Relaxed structures: I4/mmm In(110) on I-43d Cu15Si4(100)

8 cells of In(110) on 1 of Cu15Si4(100), with [001] along [001]; the film is strained by +2.5% and +1.6% in the plane and −3.4% along its normal. The learned potential PET-MAD placed the film on the substrate, for up to three pairs of terminations. DFT then relaxed up to 6 Å on each side of the interface, with the rest of the substrate held and the rest of the film rigid, and the same atoms of each slab alone.

The interface (75 Cu, 40 In and 20 Si atoms), relaxed in r2SCAN+rVV10:
135
Lattice="9.5915 0 0 0 9.5915 0 0 0 35.84" pbc="T T F"
Si 2.88 1.862 6.973
Cu 1.45 3.809 7.026
Cu 3.342 5.773 7.029
Si 1.917 7.727 6.98
Cu 1.123 0.365 7.33
Cu 3.674 9.225 7.33
Cu 8.742 2.052 7.692
Cu 5.644 7.538 7.695
Cu 7.195 9.588 7.683
Cu 5.163 1.646 7.83
Cu 9.226 7.943 7.832
Cu 6.845 3.504 8.063
Cu 7.543 6.084 8.061
Cu 3.465 3.65 8.345
Cu 1.325 5.934 8.339
Si 9.147 4.331 8.403
Si 5.239 5.258 8.403
Cu 1.258 2.338 8.941
Cu 3.535 7.247 8.939
Si 9.138 0.379 9.271
Cu 3.267 1.063 9.327
Cu 1.529 8.529 9.329
Si 5.248 9.213 9.271
Cu 6.863 1.411 9.63
Cu 7.524 8.176 9.629
Cu 5.193 3.275 9.987
Cu 9.194 6.316 9.987
Cu 7.193 4.795 10.088
Cu 8.816 2.789 10.245
Cu 5.57 6.802 10.245
Cu 1.116 4.441 10.366
Cu 3.68 5.151 10.368
Si 2.826 2.835 10.836
Si 1.969 6.758 10.836
Cu 1.275 0.815 10.923
Cu 3.52 8.774 10.921
Cu 4.852 1.21 11.256
Cu 9.534 8.38 11.256
Cu 8.242 0.831 11.6
Cu 6.146 8.761 11.6
Si 6.783 2.821 11.697
Si 7.604 6.772 11.695
Cu 8.514 4.423 12.079
Cu 5.873 5.169 12.079
Cu 0.839 2.771 12.318
Cu 3.957 6.821 12.318
Cu 2.398 4.796 12.439
Cu 4.423 3.237 12.561
Cu 0.373 6.355 12.561
Cu 2.771 1.321 12.799
Cu 2.025 8.271 12.799
Si 0.404 0.417 13.231
Si 4.392 9.172 13.235
Cu 6.356 1.056 13.304
Cu 8.021 8.559 13.304
Cu 8.406 2.347 13.639
Cu 5.99 7.243 13.619
Cu 6.374 3.686 13.987
Si 0.432 4.385 14.037
Si 4.369 5.213 14.028
Cu 8.043 5.923 13.997
Cu 2.781 3.43 14.442
Cu 2.015 6.182 14.419
Cu 4.416 1.534 14.737
Cu 0.36 8.038 14.72
Cu 2.386 9.577 14.843
Cu 0.843 1.99 14.959
Cu 3.977 7.588 14.977
Cu 8.506 0.34 15.321
Cu 5.901 9.258 15.299
Cu 8.271 3.949 15.572
Cu 6.125 5.679 15.559
Si 7.638 7.64 15.647
Si 6.757 1.964 15.658
Cu 4.851 3.594 15.986
Cu 9.584 6.012 16.038
Cu 1.33 3.962 16.3
Cu 3.432 5.574 16.261
Si 2.823 2.001 16.487
Si 1.957 7.586 16.482
Cu 1.137 0.347 16.942
Cu 3.689 9.264 16.889
Cu 8.785 2.037 17.087
Cu 5.668 7.609 17.103
Cu 9.253 8.036 17.438
Cu 7.171 0.063 17.467
Cu 5.09 1.627 17.471
Cu 6.829 3.59 17.54
Cu 7.572 6.026 17.544
Si 9.117 4.293 17.848
Si 5.285 5.334 17.811
Cu 3.374 3.848 18.003
Cu 1.503 5.671 18.062
Cu 3.575 7.016 18.235
Cu 1.246 2.623 18.376
In 9.342 0.558 19.272
In 4.915 9.093 19.283
In 6.674 2.189 19.715
In 7.561 7.608 19.653
In 1.536 7.776 19.69
In 3.357 2.001 19.858
In 4.185 5.175 20.272
In 0.343 4.774 20.384
In 7.176 4.883 21.603
In 0.743 2.119 21.72
In 5.338 7.53 21.939
In 2.839 9.402 21.894
In 7.551 0.464 22.038
In 9.449 7.457 22.235
In 4.943 2.733 22.339
In 2.381 5.16 22.506
In 0.009 0.397 24.358
In 4.805 0.397 24.358
In 2.407 2.794 24.358
In 7.203 2.794 24.358
In 0.009 5.192 24.358
In 4.805 5.192 24.358
In 2.407 7.59 24.358
In 7.203 7.59 24.358
In 2.408 0.391 26.614
In 7.204 0.391 26.614
In 0.01 2.789 26.614
In 4.806 2.789 26.614
In 2.408 5.187 26.614
In 7.204 5.187 26.614
In 0.01 7.585 26.614
In 4.806 7.585 26.614
In 0.011 0.395 28.871
In 4.806 0.395 28.871
In 2.408 2.793 28.871
In 7.204 2.793 28.871
In 0.011 5.191 28.871
In 4.806 5.191 28.871
In 2.408 7.589 28.871
In 7.204 7.589 28.871

The slab of I-43d Cu15Si4(100) alone (75 Cu and 20 Si atoms), relaxed in r2SCAN+rVV10:
95
Lattice="9.5915 0 0 0 9.5915 0 0 0 25.6" pbc="T T F"
Si 2.88 1.862 7.217
Si 1.917 7.727 7.224
Cu 1.45 3.809 7.271
Cu 3.342 5.773 7.274
Cu 1.123 0.365 7.575
Cu 3.674 9.225 7.575
Cu 8.742 2.052 7.936
Cu 5.644 7.538 7.94
Cu 7.195 9.588 7.927
Cu 5.163 1.646 8.074
Cu 9.226 7.943 8.076
Cu 6.845 3.504 8.307
Cu 7.543 6.084 8.306
Cu 3.465 3.65 8.589
Si 9.147 4.331 8.648
Si 5.239 5.258 8.647
Cu 1.325 5.934 8.584
Cu 1.258 2.338 9.185
Cu 3.535 7.247 9.183
Si 9.138 0.379 9.515
Si 5.248 9.213 9.515
Cu 3.267 1.063 9.572
Cu 1.529 8.529 9.573
Cu 6.863 1.411 9.874
Cu 7.524 8.176 9.873
Cu 5.193 3.275 10.232
Cu 9.194 6.316 10.231
Cu 7.193 4.795 10.332
Cu 8.816 2.789 10.49
Cu 5.57 6.802 10.489
Cu 1.116 4.441 10.61
Cu 3.68 5.151 10.612
Si 2.826 2.835 11.08
Si 1.969 6.758 11.08
Cu 1.275 0.815 11.167
Cu 3.52 8.774 11.165
Cu 4.852 1.21 11.5
Cu 9.534 8.38 11.5
Cu 8.242 0.831 11.844
Cu 6.146 8.761 11.844
Si 6.783 2.821 11.941
Si 7.604 6.772 11.94
Cu 8.514 4.423 12.323
Cu 5.873 5.169 12.323
Cu 0.839 2.771 12.562
Cu 3.957 6.821 12.562
Cu 2.398 4.796 12.683
Cu 4.423 3.237 12.805
Cu 0.373 6.355 12.805
Cu 2.771 1.321 13.044
Cu 2.025 8.271 13.044
Si 0.422 0.409 13.469
Si 4.372 9.174 13.472
Cu 6.372 1.05 13.55
Cu 8.015 8.544 13.551
Cu 8.422 2.355 13.894
Cu 5.97 7.237 13.883
Cu 6.395 3.697 14.227
Cu 8.019 5.916 14.247
Si 0.407 4.383 14.251
Si 4.383 5.213 14.258
Cu 2.821 3.438 14.703
Cu 1.977 6.149 14.713
Cu 4.411 1.57 14.923
Cu 0.379 8.008 14.924
Cu 2.398 9.579 15.101
Cu 0.894 1.999 15.19
Cu 3.914 7.572 15.211
Cu 8.598 0.357 15.507
Cu 5.789 9.235 15.504
Si 6.814 1.97 15.889
Cu 8.277 3.942 15.857
Cu 6.097 5.688 15.85
Si 7.579 7.633 15.897
Cu 4.921 3.595 16.228
Cu 9.501 6.02 16.302
Cu 1.302 4.038 16.431
Cu 3.468 5.527 16.468
Si 2.875 1.975 16.81
Si 1.905 7.609 16.843
Cu 1.136 0.409 17.205
Cu 3.675 9.199 17.192
Cu 8.757 1.977 17.372
Cu 5.657 7.641 17.387
Cu 7.18 0.031 17.46
Cu 5.143 1.493 17.457
Cu 9.221 8.164 17.451
Cu 6.807 3.58 17.84
Cu 7.566 6.007 17.831
Cu 3.455 3.842 18.203
Si 9.102 4.237 18.187
Si 5.288 5.376 18.187
Cu 1.476 5.626 18.215
Cu 1.26 2.687 18.389
Cu 3.567 6.96 18.38

The strained slab of I4/mmm In(110) alone (40 In atoms), relaxed in r2SCAN+rVV10:
40
Lattice="9.5915 0 0 0 9.5915 0 0 0 22.4" pbc="T T F"
In 0.003 0.357 6.784
In 4.796 0.362 6.778
In 7.207 2.739 6.786
In 2.409 2.766 6.783
In 4.822 5.146 6.787
In 0.027 5.153 6.783
In 7.212 7.531 6.781
In 2.415 7.56 6.777
In 2.412 0.341 9.068
In 7.206 0.328 9.068
In 0.018 2.736 9.07
In 4.813 2.733 9.071
In 2.422 5.14 9.07
In 7.219 5.127 9.071
In 0.021 7.531 9.068
In 4.816 7.533 9.064
In 0.026 0.317 11.215
In 4.822 0.317 11.215
In 2.424 2.715 11.215
In 7.22 2.715 11.215
In 0.026 5.113 11.215
In 4.822 5.113 11.215
In 2.424 7.511 11.215
In 7.22 7.511 11.215
In 2.425 0.312 13.471
In 7.221 0.312 13.471
In 0.027 2.71 13.471
In 4.823 2.71 13.471
In 2.425 5.108 13.471
In 7.221 5.108 13.471
In 0.027 7.505 13.471
In 4.823 7.505 13.471
In 0.028 0.316 15.728
In 4.823 0.316 15.728
In 2.425 2.714 15.728
In 7.221 2.714 15.728
In 0.028 5.112 15.728
In 4.823 5.112 15.728
In 2.425 7.51 15.728
In 7.221 7.51 15.728

The interface (75 Cu, 40 In and 20 Si atoms), relaxed in r2SCAN+rVV10:
135
Lattice="9.5915 0 0 0 9.5915 0 0 0 35.84" pbc="T T F"
Cu 4.555 3.641 6.996
Cu 0.238 5.947 6.992
Si 2.956 1.911 7.206
Cu 1.481 3.809 7.163
Cu 3.313 5.778 7.166
Si 1.839 7.678 7.208
Cu 1.18 0.392 7.554
Cu 3.618 9.197 7.553
Cu 8.676 2.021 7.897
Cu 5.705 7.568 7.895
Cu 7.196 9.584 7.903
Cu 5.235 1.523 7.975
Cu 9.157 8.063 7.981
Cu 6.793 3.502 8.195
Cu 7.592 6.091 8.202
Si 9.169 4.313 8.583
Si 5.216 5.278 8.584
Cu 3.137 3.725 8.917
Cu 1.651 5.866 8.916
Cu 1.181 2.31 9.133
Cu 3.613 7.274 9.134
Si 9.158 0.394 9.506
Cu 3.273 1.1 9.527
Cu 1.526 8.492 9.528
Si 5.229 9.197 9.506
Cu 6.831 1.378 9.881
Cu 7.559 8.21 9.885
Cu 5.182 3.272 10.172
Cu 9.201 6.31 10.179
Cu 7.19 4.792 10.261
Cu 8.745 2.787 10.437
Cu 5.643 6.805 10.436
Cu 1.034 4.371 10.665
Cu 3.764 5.217 10.668
Cu 1.294 0.806 11.142
Si 2.809 2.819 11.118
Si 1.986 6.772 11.117
Cu 3.503 8.783 11.141
Cu 4.836 1.218 11.483
Cu 9.552 8.371 11.482
Cu 8.253 0.83 11.83
Cu 6.135 8.762 11.83
Si 6.767 2.826 11.916
Si 7.619 6.767 11.917
Cu 8.514 4.423 12.313
Cu 5.873 5.169 12.313
Cu 0.839 2.771 12.552
Cu 3.957 6.821 12.552
Cu 2.398 4.796 12.673
Cu 4.423 3.237 12.795
Cu 0.373 6.355 12.795
Cu 2.772 1.291 13.032
Cu 2.03 8.294 13.058
Si 0.404 0.447 13.472
Cu 6.34 1.05 13.511
Cu 8.011 8.561 13.516
Si 4.385 9.164 13.46
Cu 8.393 2.321 13.849
Cu 5.978 7.235 13.866
Cu 6.36 3.69 14.231
Cu 8 5.892 14.212
Si 0.427 4.379 14.273
Si 4.352 5.216 14.29
Cu 2.72 3.414 14.648
Cu 2.052 6.085 14.718
Cu 4.412 1.563 14.927
Cu 0.342 8.006 14.886
Cu 2.324 0.045 15.099
Cu 3.943 7.593 15.198
Cu 0.764 2.068 15.301
Cu 5.836 9.238 15.518
Cu 8.522 0.323 15.563
Si 6.758 1.934 15.845
Cu 8.305 3.859 15.788
Cu 6.103 5.669 15.842
Si 7.589 7.626 15.855
Cu 4.739 3.668 16.183
Cu 9.534 5.965 16.185
Si 1.931 7.638 16.594
Si 2.834 2.007 16.679
Cu 1.482 4.057 16.661
Cu 3.46 5.778 16.774
Cu 3.643 9.285 17.14
Cu 1.101 0.379 17.238
Cu 8.708 1.963 17.426
Cu 5.472 7.55 17.376
Cu 5.12 1.64 17.56
Cu 9.226 8.032 17.56
Cu 7.079 9.502 17.609
Cu 6.818 3.578 17.681
Cu 7.583 6.071 17.79
Si 9.113 4.28 18.024
Si 5.311 5.263 18.143
Cu 1.298 5.985 18.247
Cu 3.457 3.685 18.319
In 1.251 2.424 19.149
In 1.863 8.4 19.402
In 8.732 0.297 19.634
In 4.734 9.507 19.553
In 6.71 7.335 19.935
In 6.067 2.751 20.021
In 3.342 5.816 19.954
In 9.214 5.532 20.403
In 3.4 2.853 21.192
In 9.07 2.663 21.859
In 2.144 0.276 22.052
In 6.574 0.49 22.133
In 6.586 4.947 22.109
In 4.452 7.513 22.143
In 9.118 7.953 22.088
In 1.866 5.149 22.458
In 4.338 0.38 24.323
In 9.133 0.38 24.323
In 1.94 2.778 24.323
In 6.735 2.778 24.323
In 4.338 5.176 24.323
In 9.133 5.176 24.323
In 1.94 7.574 24.323
In 6.735 7.574 24.323
In 1.941 0.375 26.58
In 6.737 0.375 26.58
In 4.339 2.773 26.58
In 9.134 2.773 26.58
In 1.941 5.171 26.58
In 6.737 5.171 26.58
In 4.339 7.568 26.58
In 9.134 7.568 26.58
In 4.339 0.379 28.837
In 9.134 0.379 28.837
In 1.941 2.777 28.837
In 6.737 2.777 28.837
In 4.339 5.175 28.837
In 9.134 5.175 28.837
In 1.941 7.573 28.837
In 6.737 7.573 28.837

The slab of I-43d Cu15Si4(100) alone (75 Cu and 20 Si atoms), relaxed in r2SCAN+rVV10:
95
Lattice="9.5915 0 0 0 9.5915 0 0 0 25.6" pbc="T T F"
Cu 4.555 3.641 7.225
Cu 0.238 5.947 7.221
Si 2.956 1.911 7.435
Cu 1.481 3.809 7.392
Cu 3.313 5.778 7.395
Si 1.839 7.678 7.436
Cu 1.18 0.392 7.783
Cu 3.618 9.197 7.782
Cu 8.676 2.021 8.126
Cu 5.705 7.568 8.123
Cu 7.196 9.584 8.131
Cu 5.235 1.523 8.204
Cu 9.157 8.063 8.21
Cu 6.793 3.502 8.424
Cu 7.592 6.091 8.431
Si 9.169 4.313 8.812
Si 5.216 5.278 8.813
Cu 3.137 3.725 9.145
Cu 1.651 5.866 9.145
Cu 1.181 2.31 9.361
Cu 3.613 7.274 9.362
Si 9.158 0.394 9.734
Si 5.229 9.197 9.735
Cu 3.273 1.1 9.756
Cu 1.526 8.492 9.757
Cu 6.831 1.378 10.11
Cu 7.559 8.21 10.113
Cu 5.182 3.272 10.401
Cu 9.201 6.31 10.408
Cu 7.19 4.792 10.49
Cu 8.745 2.787 10.666
Cu 5.643 6.805 10.665
Cu 1.034 4.371 10.894
Cu 3.764 5.217 10.896
Si 2.809 2.819 11.346
Si 1.986 6.772 11.345
Cu 1.294 0.806 11.37
Cu 3.503 8.783 11.369
Cu 4.836 1.218 11.712
Cu 9.552 8.371 11.711
Cu 8.253 0.83 12.059
Si 6.767 2.826 12.144
Si 7.619 6.767 12.145
Cu 6.135 8.762 12.059
Cu 8.514 4.423 12.542
Cu 5.873 5.169 12.542
Cu 0.839 2.771 12.781
Cu 3.957 6.821 12.781
Cu 2.398 4.796 12.902
Cu 4.423 3.237 13.024
Cu 0.373 6.355 13.024
Cu 2.765 1.321 13.253
Cu 2.031 8.271 13.254
Si 0.413 0.403 13.668
Si 4.381 9.189 13.667
Cu 6.359 1.041 13.752
Cu 8.027 8.55 13.752
Cu 8.404 2.342 14.098
Cu 5.981 7.25 14.101
Cu 6.378 3.68 14.427
Cu 8.008 5.912 14.427
Si 0.425 4.36 14.531
Si 4.369 5.232 14.531
Cu 2.751 3.519 15.001
Cu 2.041 6.071 15.002
Cu 4.402 1.639 15.106
Cu 0.392 7.952 15.106
Cu 2.396 0.002 15.259
Cu 0.883 2.007 15.359
Cu 3.905 7.587 15.356
Cu 8.626 0.332 15.737
Cu 5.758 9.26 15.736
Cu 8.226 3.937 16.048
Cu 6.162 5.653 16.049
Si 6.809 1.949 16.091
Si 7.575 7.643 16.092
Cu 4.865 3.676 16.43
Cu 9.516 5.917 16.433
Si 2.855 1.947 16.988
Cu 1.236 3.702 17.027
Cu 3.557 5.89 17.024
Si 1.939 7.647 16.988
Cu 1.116 0.355 17.307
Cu 3.678 9.24 17.306
Cu 8.841 2.034 17.517
Cu 5.541 7.557 17.515
Cu 5.127 1.545 17.648
Cu 9.257 8.051 17.646
Cu 7.189 0.001 17.652
Cu 6.826 3.533 18.042
Cu 7.556 6.062 18.044
Cu 3.388 3.858 18.332
Cu 1.406 5.736 18.331
Si 9.059 4.303 18.412
Si 5.323 5.291 18.412

The interface (75 Cu, 40 In and 20 Si atoms), relaxed in r2SCAN+rVV10:
135
Lattice="9.5915 0 0 0 9.5915 0 0 0 35.84" pbc="T T F"
Cu 0.243 6 6.988
Si 2.892 1.901 7.14
Cu 1.523 3.869 7.13
Cu 3.424 5.871 7.141
Si 1.838 7.703 7.191
Cu 3.636 9.232 7.464
Cu 1.166 0.41 7.59
Cu 7.119 0.099 7.861
Cu 8.754 2.044 7.872
Cu 5.711 7.58 7.857
Cu 9.094 8.127 7.883
Cu 5.13 1.662 8.027
Cu 7.585 6.077 8.108
Cu 6.842 3.484 8.276
Cu 3.552 3.698 8.467
Si 9.187 4.338 8.544
Si 5.287 5.309 8.571
Cu 1.745 5.753 8.842
Cu 1.278 2.455 9.108
Cu 3.595 7.338 9.088
Si 5.215 9.226 9.449
Si 9.121 0.395 9.47
Cu 3.218 1.062 9.49
Cu 1.465 8.458 9.496
Cu 7.511 8.195 9.788
Cu 6.818 1.409 9.86
Cu 9.257 6.401 10.033
Cu 5.21 3.33 10.196
Cu 7.248 4.886 10.234
Cu 8.772 2.782 10.388
Cu 5.576 6.818 10.436
Cu 3.671 5.175 10.526
Cu 0.987 4.431 10.671
Si 2.822 2.86 11.007
Cu 1.275 0.829 11.072
Si 1.987 6.773 11.06
Cu 3.496 8.788 11.104
Cu 4.82 1.223 11.423
Cu 9.526 8.386 11.442
Cu 8.251 0.844 11.789
Si 7.633 6.776 11.846
Cu 6.15 8.78 11.775
Si 6.785 2.833 11.883
Cu 8.514 4.423 12.258
Cu 5.873 5.169 12.258
Cu 0.839 2.771 12.497
Cu 3.957 6.821 12.497
Cu 2.398 4.796 12.618
Cu 4.423 3.237 12.74
Cu 0.373 6.355 12.74
Cu 2.773 1.303 12.982
Cu 2.034 8.292 13
Si 0.418 0.431 13.381
Si 4.407 9.176 13.425
Cu 6.389 1.04 13.475
Cu 8.056 8.518 13.461
Cu 8.405 2.402 13.846
Cu 5.989 7.27 13.785
Cu 6.326 3.688 14.185
Si 0.439 4.374 14.239
Si 4.376 5.226 14.212
Cu 8.004 5.912 14.158
Cu 2.805 3.478 14.646
Cu 2.072 6.183 14.593
Cu 4.466 1.611 14.87
Cu 0.417 8.082 14.895
Cu 0.902 1.984 15.09
Cu 2.51 9.588 15.06
Cu 4.027 7.569 15.212
Cu 8.522 0.353 15.395
Cu 5.873 9.259 15.502
Cu 6.078 5.724 15.748
Si 6.795 1.976 15.815
Cu 8.191 4.015 15.797
Si 7.647 7.654 15.813
Cu 0.018 5.981 16.087
Cu 4.84 3.603 16.265
Cu 1.334 3.918 16.525
Cu 3.421 5.604 16.542
Si 2 7.623 16.614
Si 2.88 2 16.66
Cu 1.107 0.325 17.045
Cu 8.847 2.031 17.145
Cu 3.679 9.229 17.244
Cu 5.631 7.589 17.357
Cu 7.342 0.004 17.527
Cu 5.224 1.48 17.518
Cu 7.606 5.988 17.644
Cu 9.312 7.956 17.555
Cu 6.875 3.482 17.846
Si 5.315 5.284 18.004
Si 9.169 4.258 18.071
Cu 1.38 5.878 18.135
Cu 3.271 3.898 18.286
Cu 1.219 2.386 18.521
In 3.482 6.994 19.235
In 3.446 1.525 19.637
In 5.775 9.098 19.609
In 0.81 9.304 19.643
In 8.007 1.845 19.731
In 8.482 6.822 19.95
In 5.573 3.855 20.241
In 1.325 4.405 20.325
In 5.875 6.681 21.832
In 3.272 8.792 21.813
In 0.93 1.846 21.995
In 8.13 4.229 22.096
In 8.085 9.221 22.062
In 5.528 1.584 22.161
In 3.436 4.362 22.349
In 0.898 6.773 22.253
In 3.303 1.903 24.327
In 8.099 1.903 24.327
In 0.905 4.301 24.327
In 5.701 4.301 24.327
In 3.303 6.699 24.327
In 8.099 6.699 24.327
In 0.905 9.097 24.327
In 5.701 9.097 24.327
In 0.906 1.898 26.584
In 5.702 1.898 26.584
In 3.304 4.295 26.584
In 8.1 4.295 26.584
In 0.906 6.693 26.584
In 5.702 6.693 26.584
In 3.304 9.091 26.584
In 8.1 9.091 26.584
In 3.305 1.902 28.84
In 8.1 1.902 28.84
In 0.907 4.3 28.84
In 5.702 4.3 28.84
In 3.305 6.697 28.84
In 8.1 6.697 28.84
In 0.907 9.095 28.84
In 5.702 9.095 28.84

The slab of I-43d Cu15Si4(100) alone (75 Cu and 20 Si atoms), relaxed in r2SCAN+rVV10:
95
Lattice="9.5915 0 0 0 9.5915 0 0 0 25.6" pbc="T T F"
Cu 0.243 6 7.169
Si 2.892 1.901 7.321
Cu 1.523 3.869 7.312
Cu 3.424 5.871 7.323
Si 1.838 7.703 7.373
Cu 3.636 9.232 7.646
Cu 1.166 0.41 7.771
Cu 7.119 0.099 8.042
Cu 5.711 7.58 8.039
Cu 8.754 2.044 8.054
Cu 9.094 8.127 8.064
Cu 5.13 1.662 8.209
Cu 7.585 6.077 8.29
Cu 6.842 3.484 8.457
Cu 3.552 3.698 8.648
Si 9.187 4.338 8.726
Si 5.287 5.309 8.753
Cu 1.745 5.753 9.024
Cu 1.278 2.455 9.289
Cu 3.595 7.338 9.27
Si 5.215 9.226 9.631
Si 9.121 0.395 9.652
Cu 3.218 1.062 9.672
Cu 1.465 8.458 9.678
Cu 6.818 1.409 10.042
Cu 7.511 8.195 9.97
Cu 9.257 6.401 10.215
Cu 5.21 3.33 10.377
Cu 7.248 4.886 10.415
Cu 8.772 2.782 10.57
Cu 5.576 6.818 10.617
Cu 3.671 5.175 10.707
Cu 0.987 4.431 10.853
Si 2.822 2.86 11.188
Si 1.987 6.773 11.242
Cu 1.275 0.829 11.254
Cu 3.496 8.788 11.285
Cu 4.82 1.223 11.605
Cu 9.526 8.386 11.624
Cu 8.251 0.844 11.971
Si 7.633 6.776 12.028
Cu 6.15 8.78 11.957
Si 6.785 2.833 12.065
Cu 8.514 4.423 12.44
Cu 5.873 5.169 12.44
Cu 0.839 2.771 12.678
Cu 3.957 6.821 12.678
Cu 2.398 4.796 12.8
Cu 4.423 3.237 12.922
Cu 0.373 6.355 12.922
Cu 2.778 1.304 13.112
Cu 2.026 8.275 13.177
Si 0.418 0.447 13.599
Cu 6.351 1.051 13.646
Si 4.374 9.19 13.565
Cu 8.012 8.552 13.661
Cu 8.401 2.34 14.001
Cu 5.961 7.232 13.998
Cu 7.987 5.897 14.315
Cu 6.363 3.674 14.352
Si 0.418 4.382 14.384
Si 4.343 5.231 14.428
Cu 2.753 3.374 14.748
Cu 2.021 6.087 14.905
Cu 4.413 1.596 15.031
Cu 0.382 7.982 15.009
Cu 2.316 0.069 15.185
Cu 3.867 7.612 15.25
Cu 0.788 2.082 15.428
Cu 8.603 0.325 15.65
Cu 5.778 9.229 15.596
Cu 6.165 5.62 15.948
Si 6.799 1.944 15.982
Cu 8.301 3.879 15.954
Si 7.564 7.629 15.998
Cu 4.757 3.702 16.313
Cu 9.421 5.986 16.327
Cu 1.465 4.173 16.596
Si 2.861 1.99 16.914
Si 1.917 7.702 16.894
Cu 3.493 5.939 16.969
Cu 3.704 9.268 17.171
Cu 1.115 0.399 17.331
Cu 5.52 7.531 17.393
Cu 8.683 1.924 17.525
Cu 5.135 1.588 17.557
Cu 9.233 8.102 17.572
Cu 7.108 9.539 17.563
Cu 6.782 3.57 17.867
Cu 7.554 6.03 17.976
Cu 3.372 3.892 18.305
Si 9.075 4.232 18.269
Si 5.294 5.311 18.305
Cu 1.262 5.855 18.285
Cu 1.2 2.666 18.443
